Relaxed structures from a DFT study of Ti on Mo's site at the 1/2⟨111⟩ 71° mixed dislocation in Mo (Im-3m)

They can include metastable forms and reference structures, such as a clean host or a free molecule. Learned potentials proposed many of the starting structures, and made any amorphous part.

The defect in the dipole's cell (Mo608Ti), relaxed in PBEsol with the first 411 atoms held:
609
Lattice="37.2058 0 -0.4518 1.2365 31.0146 0.4354 0 0 8.1315" pbc="T T T"
Mo 25.064 1.937 -0.149
Mo 32.927 1.933 -0.083
Mo 28.993 4.07 -0.117
Mo 36.82 4.25 -0.085
Mo 21.181 4.267 -0.144
Mo 25.13 6.333 -0.12
Mo 32.86 6.316 -0.112
Mo 17.371 6.608 -0.111
Mo 28.992 8.49 -0.117
Mo 36.648 8.634 -0.127
Mo 21.357 8.67 -0.1
Mo 13.905 9.036 0.001
Mo 17.725 11.089 -0.047
Mo 14.124 13.567 0.037
Mo 17.855 15.637 0.018
Mo 10.41 11.468 0.111
Mo 10.399 15.875 0.106
Mo 6.924 9.01 0.228
Mo 6.688 13.537 0.182
Mo 22.271 30.952 0.219
Mo 3.434 6.584 0.337
Mo 3.089 11.046 0.273
Mo 30.23 30.675 0.32
Mo 3.693 2.279 0.429
Mo 7.634 4.643 0.438
Mo 38.205 30.953 0.424
Mo 7.77 0.3 0.521
Mo 15.705 0.194 0.643
Mo 11.747 2.535 0.604
Mo 19.779 2.158 0.719
Mo 15.888 4.507 0.737
Mo 11.963 6.821 0.708
Mo 27.685 1.873 0.775
Mo 35.569 2.031 0.842
Mo 31.592 4.093 0.797
Mo 23.794 4.17 0.767
Mo 27.705 6.286 0.785
Mo 35.445 6.386 0.794
Mo 19.969 6.503 0.786
Mo 31.546 8.502 0.784
Mo 23.896 8.584 0.795
Mo 16.336 8.886 0.841
Mo 20.198 10.967 0.831
Mo 16.582 13.432 0.902
Mo 5.072 28.987 0.946
Mo 9.275 9.206 1.041
Mo 12.848 11.391 0.952
Mo 9.16 13.642 1.036
Mo 12.898 15.846 0.98
Mo 16.654 17.957 0.961
Mo 9.136 18.08 1.014
Mo 5.331 20.204 1.024
Mo 12.914 20.298 0.997
Mo 16.745 22.435 0.993
Mo 9.094 22.517 1.004
Mo 5.196 24.632 0.994
Mo 12.935 24.733 1.003
Mo 16.847 26.849 1.021
Mo 9.049 26.926 0.991
Mo 12.955 29.146 1.013
Mo 5.542 11.198 1.137
Mo 5.418 15.718 1.07
Mo 20.862 28.861 1.069
Mo 24.936 30.825 1.146
Mo 6.079 6.699 1.244
Mo 1.978 8.735 1.219
Mo 2.253 4.361 1.279
Mo 32.871 30.719 1.268
Mo 2.436 0.066 1.365
Mo 6.379 2.417 1.367
Mo 36.948 28.74 1.36
Mo 10.411 0.344 1.469
Mo 10.405 4.759 1.465
Mo 18.37 0.067 1.57
Mo 22.428 2.039 1.639
Mo 14.434 2.425 1.569
Mo 30.302 1.872 1.702
Mo 26.396 4.1 1.68
Mo 34.199 4.157 1.712
Mo 18.549 4.379 1.656
Mo 30.28 6.28 1.691
Mo 22.553 6.41 1.687
Mo 14.726 6.717 1.691
Mo 26.442 8.519 1.693
Mo 34.1 8.553 1.686
Mo 18.83 8.77 1.719
Mo 22.694 10.862 1.719
Mo 15.277 11.234 1.798
Mo 19.039 13.299 1.776
Mo 19.135 17.845 1.843
Mo 11.562 9.219 1.891
Mo 11.65 13.653 1.893
Mo 7.902 15.827 1.942
Mo 15.384 15.757 1.855
Mo 11.649 18.09 1.903
Mo 15.437 20.244 1.889
Mo 7.852 20.278 1.916
Mo 19.283 22.349 1.888
Mo 3.993 22.384 1.915
Mo 11.648 22.529 1.905
Mo 7.78 24.703 1.9
Mo 15.511 24.686 1.909
Mo 3.821 26.769 1.873
Mo 19.46 26.752 1.932
Mo 11.648 26.949 1.905
Mo 7.714 29.086 1.871
Mo 15.577 29.082 1.937
Mo 7.973 11.368 1.982
Mo 4.231 13.387 2.03
Mo 4.138 17.908 1.959
Mo 23.527 28.731 1.992
Mo 0.83 6.478 2.149
Mo 4.482 8.855 2.097
Mo 0.609 10.919 2.105
Mo 27.591 30.718 2.084
Mo 1.02 2.149 2.216
Mo 4.919 4.491 2.198
Mo 8.834 6.815 2.218
Mo 35.532 30.827 2.206
Mo 5.109 0.192 2.293
Mo 9.07 2.532 2.331
Mo 13.05 0.301 2.416
Mo 17.114 2.289 2.507
Mo 13.177 4.653 2.495
Mo 25.064 1.937 2.562
Mo 32.927 1.933 2.628
Mo 28.993 4.07 2.593
Mo 36.82 4.25 2.625
Mo 21.181 4.267 2.567
Mo 25.13 6.333 2.59
Mo 32.86 6.316 2.599
Mo 17.371 6.608 2.6
Mo 28.992 8.49 2.594
Mo 36.648 8.634 2.584
Mo 21.357 8.67 2.61
Mo 13.905 9.036 2.712
Mo 17.725 11.089 2.663
Mo 14.124 13.567 2.748
Mo 17.855 15.637 2.729
Mo 2.414 28.87 2.735
Mo 10.41 11.467 2.822
Mo 10.399 15.875 2.816
Mo 6.629 18.014 2.839
Mo 14.158 18.044 2.789
Mo 17.947 20.157 2.78
Mo 10.383 20.311 2.812
Mo 6.541 22.465 2.813
Mo 14.199 22.5 2.805
Mo 18.088 24.609 2.811
Mo 10.36 24.739 2.807
Mo 6.441 26.862 2.786
Mo 14.244 26.919 2.819
Mo 10.339 29.147 2.796
Mo 6.924 9.01 2.939
Mo 6.688 13.537 2.893
Mo 18.212 28.98 2.86
Mo 22.271 30.952 2.93
Mo 3.434 6.584 3.047
Mo 3.089 11.046 2.983
Mo 30.23 30.675 3.031
Mo 3.693 2.279 3.139
Mo 7.634 4.643 3.148
Mo 38.205 30.953 3.135
Mo 7.77 0.3 3.232
Mo 11.747 2.535 3.315
Mo 15.705 0.194 3.353
Mo 19.779 2.158 3.43
Mo 15.888 4.507 3.448
Mo 11.963 6.821 3.419
Mo 27.685 1.873 3.485
Mo 31.592 4.093 3.508
Mo 23.794 4.17 3.477
Mo 27.705 6.286 3.495
Mo 35.445 6.386 3.505
Mo 19.969 6.503 3.497
Mo 31.546 8.502 3.495
Mo 23.896 8.584 3.505
Mo 20.198 10.967 3.542
Mo 35.569 2.031 3.553
Mo 16.336 8.886 3.552
Mo 16.582 13.432 3.612
Mo 12.848 11.391 3.662
Mo 9.16 13.642 3.746
Mo 12.898 15.846 3.691
Mo 16.654 17.957 3.672
Mo 9.136 18.08 3.725
Mo 5.331 20.204 3.735
Mo 12.914 20.298 3.707
Mo 16.745 22.435 3.704
Mo 9.094 22.517 3.714
Mo 5.196 24.632 3.704
Mo 12.935 24.733 3.714
Mo 16.847 26.849 3.732
Mo 9.049 26.926 3.701
Mo 5.072 28.987 3.657
Mo 12.955 29.146 3.724
Mo 9.274 9.205 3.752
Mo 5.542 11.198 3.848
Mo 5.418 15.718 3.78
Mo 20.862 28.861 3.78
Mo 1.978 8.735 3.929
Mo 24.936 30.825 3.857
Mo 2.253 4.361 3.99
Mo 6.079 6.699 3.954
Mo 32.871 30.719 3.978
Mo 2.436 0.066 4.075
Mo 6.379 2.417 4.078
Mo 36.948 28.74 4.071
Mo 10.411 0.344 4.179
Mo 10.405 4.759 4.176
Mo 18.37 0.067 4.28
Mo 22.428 2.039 4.349
Mo 14.434 2.425 4.279
Mo 30.302 1.872 4.413
Mo 26.396 4.1 4.39
Mo 34.199 4.157 4.423
Mo 18.549 4.379 4.367
Mo 30.28 6.28 4.402
Mo 22.553 6.41 4.398
Mo 14.726 6.717 4.402
Mo 26.442 8.519 4.404
Mo 34.1 8.553 4.396
Mo 18.83 8.77 4.429
Mo 22.694 10.862 4.429
Mo 15.277 11.234 4.509
Mo 19.039 13.299 4.487
Mo 11.562 9.219 4.602
Mo 11.65 13.653 4.603
Mo 15.384 15.757 4.565
Mo 19.135 17.845 4.553
Mo 11.649 18.09 4.613
Mo 15.437 20.244 4.6
Mo 7.852 20.278 4.627
Mo 19.283 22.349 4.599
Mo 3.993 22.384 4.626
Mo 11.648 22.529 4.616
Mo 7.78 24.703 4.61
Mo 15.511 24.686 4.619
Mo 3.821 26.769 4.584
Mo 19.46 26.752 4.642
Mo 11.648 26.949 4.616
Mo 7.714 29.086 4.581
Mo 15.577 29.082 4.647
Mo 7.973 11.368 4.693
Mo 4.231 13.387 4.741
Mo 7.902 15.827 4.653
Mo 4.138 17.908 4.669
Mo 23.527 28.731 4.703
Mo 4.482 8.855 4.808
Mo 0.609 10.919 4.816
Mo 27.591 30.718 4.794
Mo 1.02 2.149 4.926
Mo 4.919 4.491 4.909
Mo 0.83 6.478 4.86
Mo 8.834 6.815 4.928
Mo 35.532 30.827 4.917
Mo 5.109 0.192 5.004
Mo 9.07 2.532 5.041
Mo 13.05 0.301 5.126
Mo 17.114 2.289 5.218
Mo 13.177 4.653 5.205
Mo 25.064 1.937 5.272
Mo 32.927 1.933 5.338
Mo 28.993 4.07 5.304
Mo 36.82 4.25 5.336
Mo 21.181 4.267 5.277
Mo 25.13 6.333 5.301
Mo 32.86 6.316 5.309
Mo 17.371 6.608 5.31
Mo 28.992 8.49 5.304
Mo 36.648 8.634 5.294
Mo 21.357 8.67 5.321
Mo 13.905 9.036 5.422
Mo 17.725 11.089 5.374
Mo 17.855 15.637 5.439
Mo 2.414 28.87 5.445
Mo 10.41 11.467 5.532
Mo 14.124 13.567 5.459
Mo 10.399 15.875 5.527
Mo 14.158 18.044 5.5
Mo 17.947 20.157 5.49
Mo 10.383 20.311 5.522
Mo 6.541 22.465 5.524
Mo 14.199 22.5 5.516
Mo 18.088 24.609 5.522
Mo 10.36 24.739 5.518
Mo 6.441 26.862 5.497
Mo 14.244 26.919 5.529
Mo 10.339 29.147 5.507
Mo 6.924 9.01 5.649
Mo 6.688 13.537 5.603
Mo 6.629 18.014 5.55
Mo 18.212 28.98 5.57
Mo 22.271 30.952 5.64
Mo 3.089 11.046 5.694
Mo 30.23 30.675 5.741
Mo 3.693 2.279 5.85
Mo 3.434 6.584 5.758
Mo 38.205 30.953 5.845
Mo 7.77 0.3 5.942
Mo 7.634 4.642 5.859
Mo 11.747 2.535 6.025
Mo 15.705 0.194 6.064
Mo 19.779 2.158 6.14
Mo 11.963 6.821 6.129
Mo 27.685 1.873 6.196
Mo 31.592 4.093 6.218
Mo 23.794 4.17 6.188
Mo 15.888 4.507 6.158
Mo 27.705 6.286 6.206
Mo 35.445 6.386 6.215
Mo 19.969 6.503 6.207
Mo 31.546 8.502 6.205
Mo 23.896 8.584 6.216
Mo 35.569 2.031 6.263
Mo 16.336 8.886 6.262
Mo 20.198 10.967 6.252
Mo 16.582 13.432 6.323
Mo 12.848 11.39 6.373
Mo 12.898 15.846 6.401
Mo 16.654 17.957 6.382
Mo 9.136 18.08 6.435
Mo 5.331 20.204 6.445
Mo 12.914 20.298 6.418
Mo 16.745 22.435 6.415
Mo 9.094 22.517 6.425
Mo 5.196 24.632 6.415
Mo 12.935 24.733 6.424
Mo 16.847 26.849 6.442
Mo 9.049 26.926 6.412
Mo 5.072 28.987 6.367
Mo 12.955 29.146 6.434
Mo 9.274 9.206 6.463
Mo 9.16 13.642 6.457
Mo 5.418 15.718 6.491
Mo 20.862 28.861 6.49
Mo 1.978 8.735 6.64
Mo 5.542 11.198 6.558
Mo 24.936 30.826 6.567
Mo 2.253 4.361 6.7
Mo 6.079 6.699 6.665
Mo 32.871 30.719 6.689
Mo 2.436 0.066 6.786
Mo 6.379 2.417 6.789
Mo 36.948 28.74 6.781
Mo 10.411 0.344 6.89
Mo 10.405 4.758 6.887
Mo 18.37 0.067 6.991
Mo 14.434 2.425 6.99
Mo 30.302 1.872 7.124
Mo 22.428 2.039 7.06
Mo 26.396 4.1 7.101
Mo 34.199 4.157 7.134
Mo 18.549 4.379 7.078
Mo 30.28 6.28 7.113
Mo 22.553 6.41 7.109
Mo 14.726 6.717 7.113
Mo 26.442 8.519 7.115
Mo 34.1 8.553 7.107
Mo 18.83 8.77 7.14
Mo 22.694 10.862 7.14
Mo 15.277 11.234 7.22
Mo 19.039 13.299 7.198
Mo 11.562 9.219 7.313
Mo 11.65 13.653 7.314
Mo 15.384 15.757 7.276
Mo 19.135 17.845 7.264
Mo 11.649 18.09 7.324
Mo 15.437 20.244 7.311
Mo 7.852 20.278 7.338
Mo 19.283 22.349 7.31
Mo 3.993 22.384 7.337
Mo 11.648 22.529 7.327
Mo 7.78 24.703 7.321
Mo 15.511 24.686 7.33
Mo 3.821 26.769 7.295
Mo 11.648 26.949 7.327
Mo 7.714 29.086 7.292
Mo 7.973 11.368 7.404
Mo 7.902 15.827 7.364
Mo 4.138 17.908 7.38
Mo 19.46 26.752 7.353
Mo 23.527 28.731 7.413
Mo 15.577 29.082 7.358
Mo 4.482 8.855 7.519
Mo 0.609 10.919 7.527
Mo 4.231 13.387 7.452
Mo 27.591 30.718 7.504
Mo 1.02 2.149 7.637
Mo 4.919 4.491 7.62
Mo 0.83 6.478 7.571
Mo 8.834 6.815 7.639
Mo 35.532 30.827 7.627
Mo 5.109 0.192 7.715
Mo 13.05 0.301 7.837
Mo 9.07 2.532 7.752
Mo 17.114 2.289 7.929
Mo 13.177 4.653 7.916
Mo 14.158 18.044 8.211
Mo 17.947 20.157 8.201
Mo 10.383 20.311 8.233
Mo 6.541 22.465 8.235
Mo 14.199 22.5 8.227
Mo 18.088 24.609 8.233
Mo 10.36 24.739 8.229
Mo 6.441 26.862 8.208
Mo 14.244 26.919 8.24
Mo 2.414 28.87 8.156
Mo 10.339 29.147 8.218
Mo 6.629 18.014 8.261
Mo 18.212 28.98 8.281
Mo 36.502 13.111 -0.171
Mo 32.738 15.192 -0.151
Mo 32.789 10.741 -0.128
Mo 25.203 10.775 -0.101
Mo 28.991 12.93 -0.114
Mo 21.506 13.174 -0.054
Mo 25.259 15.264 -0.066
Mo 28.991 17.359 -0.1
Mo 21.603 17.721 0.012
Mo 25.367 19.786 -0.004
Mo 21.811 22.248 0.071
Mo 25.916 24.3 0.097
Mo 22.092 26.639 0.132
Mo 2.949 15.581 0.2
Mo 26.207 28.594 0.22
Mo 30.235 26.259 0.323
Mo 34.261 28.601 0.422
Mo 34.562 24.319 0.544
Mo 35.09 19.819 0.647
Mo 35.221 15.301 0.718
Mo 31.476 17.383 0.75
Mo 31.361 21.802 0.74
Mo 27.727 10.72 0.792
Mo 35.309 10.815 0.764
Mo 31.505 12.938 0.774
Mo 23.987 13.063 0.827
Mo 27.747 15.18 0.806
Mo 27.804 19.628 0.837
Mo 20.321 15.51 0.894
Mo 24.061 17.587 0.888
Mo 24.306 22.132 0.949
Mo 20.444 20.052 0.958
Mo 1.456 22.283 1.021
Mo 20.672 24.515 1.002
Mo 1.182 26.657 0.961
Mo 1.664 17.776 1.081
Mo 28.671 24.195 1.075
Mo 24.753 26.512 1.051
Mo 1.771 13.243 1.158
Mo 28.894 28.483 1.184
Mo 33.007 26.376 1.353
Mo 37.552 19.973 1.515
Mo 37.206 24.434 1.452
Mo 37.69 15.438 1.589
Mo 33.951 17.479 1.608
Mo 33.712 22.011 1.558
Mo 30.258 10.707 1.687
Mo 26.481 12.973 1.711
Mo 34.012 13.004 1.659
Mo 30.244 15.142 1.685
Mo 30.231 19.55 1.689
Mo 22.787 15.382 1.771
Mo 26.517 17.453 1.753
Mo 22.917 19.93 1.837
Mo 26.734 21.982 1.793
Mo 23.27 24.41 1.9
Mo 27.462 26.367 2.003
Mo 31.571 28.487 2.168
Mo 31.809 24.202 2.283
Mo 35.723 26.528 2.301
Mo 36.157 22.162 2.399
Mo 36.504 13.11 2.539
Mo 36.408 17.633 2.467
Mo 32.671 19.651 2.515
Mo 32.789 10.739 2.582
Mo 25.204 10.776 2.61
Mo 28.991 12.93 2.594
Mo 32.738 15.192 2.558
Mo 25.259 15.263 2.643
Mo 28.99 17.361 2.608
Mo 29.081 21.805 2.607
Mo 21.506 13.174 2.656
Mo 21.602 17.72 2.723
Mo 25.366 19.786 2.705
Mo 2.824 20.099 2.845
Mo 21.811 22.249 2.781
Mo 25.915 24.301 2.807
Mo 2.605 24.54 2.802
Mo 22.092 26.639 2.843
Mo 2.95 15.581 2.911
Mo 26.207 28.594 2.93
Mo 30.236 26.259 3.033
Mo 34.262 28.602 3.133
Mo 34.561 24.319 3.257
Mo 35.22 15.301 3.431
Mo 35.096 19.82 3.359
Mo 27.727 10.719 3.503
Mo 35.309 10.815 3.475
Mo 31.505 12.94 3.487
Mo 23.986 13.062 3.539
Mo 27.743 15.172 3.517
Mo 31.482 17.372 3.462
Mo 31.365 21.818 3.459
Mo 20.321 15.51 3.605
Mo 24.062 17.588 3.6
Mo 27.79 19.629 3.55
Mo 20.445 20.052 3.669
Mo 24.307 22.131 3.662
Mo 1.457 22.284 3.732
Mo 20.672 24.515 3.713
Mo 1.182 26.657 3.671
Mo 1.665 17.776 3.793
Mo 28.677 24.196 3.788
Mo 24.752 26.512 3.762
Mo 1.77 13.242 3.869
Mo 28.894 28.484 3.895
Mo 33.009 26.378 4.062
Mo 37.55 19.973 4.226
Mo 37.207 24.434 4.162
Mo 37.69 15.438 4.299
Mo 33.953 17.483 4.315
Mo 33.719 22.008 4.266
Mo 30.257 10.707 4.397
Mo 26.483 12.975 4.421
Mo 34.013 13.002 4.369
Mo 30.238 15.142 4.391
Mo 30.232 19.549 4.376
Mo 22.787 15.383 4.481
Mo 26.519 17.449 4.461
Mo 22.915 19.93 4.547
Mo 26.741 21.985 4.502
Mo 23.27 24.41 4.611
Mo 27.464 26.365 4.713
Mo 31.572 28.486 4.879
Mo 31.813 24.201 4.996
Mo 35.723 26.527 5.012
Mo 36.158 22.163 5.111
Mo 36.409 17.632 5.179
Mo 32.657 19.65 5.228
Mo 32.788 10.741 5.294
Mo 25.204 10.776 5.321
Mo 28.991 12.928 5.307
Mo 36.502 13.111 5.251
Mo 32.733 15.199 5.27
Mo 28.997 17.372 5.321
Mo 29.085 21.788 5.326
Mo 21.506 13.175 5.367
Mo 25.258 15.263 5.355
Mo 21.603 17.72 5.434
Mo 25.373 19.785 5.417
Mo 21.811 22.248 5.492
Mo 25.915 24.301 5.519
Mo 2.605 24.54 5.513
Mo 2.95 15.581 5.621
Mo 2.825 20.1 5.556
Mo 22.092 26.639 5.554
Mo 26.208 28.593 5.641
Mo 30.237 26.259 5.744
Mo 34.262 28.602 5.843
Mo 34.56 24.318 5.967
Mo 35.219 15.302 6.14
Mo 35.095 19.82 6.068
Mo 27.727 10.72 6.213
Mo 35.31 10.813 6.186
Mo 31.505 12.94 6.195
Mo 23.987 13.063 6.249
Mo 27.743 15.172 6.227
Mo 31.481 17.37 6.171
Mo 31.364 21.818 6.165
Mo 20.321 15.51 6.315
Mo 24.063 17.588 6.309
Mo 27.792 19.624 6.259
Mo 20.442 20.052 6.379
Mo 24.308 22.131 6.371
Mo 1.456 22.283 6.443
Mo 20.672 24.515 6.424
Mo 1.182 26.656 6.382
Mo 1.664 17.777 6.503
Mo 28.68 24.198 6.491
Mo 24.753 26.512 6.472
Mo 1.77 13.243 6.579
Mo 28.894 28.483 6.605
Mo 33.006 26.375 6.773
Mo 37.548 19.972 6.937
Mo 37.207 24.434 6.873
Mo 37.69 15.438 7.009
Mo 33.95 17.482 7.027
Mo 33.713 22.007 6.978
Mo 30.257 10.707 7.108
Mo 26.484 12.977 7.132
Mo 34.01 13.007 7.08
Mo 30.241 15.143 7.104
Ti 30.231 19.553 7.099
Mo 22.787 15.383 7.192
Mo 26.52 17.452 7.174
Mo 26.741 21.981 7.213
Mo 22.919 19.929 7.257
Mo 23.27 24.41 7.321
Mo 27.465 26.365 7.424
Mo 31.571 28.487 7.59
Mo 31.806 24.205 7.712
Mo 35.722 26.527 7.722
Mo 36.156 22.161 7.822
Mo 36.407 17.633 7.889
Mo 32.67 19.646 7.938
Mo 29.082 21.805 8.032
Mo 2.605 24.54 8.223
Mo 2.827 20.1 8.267
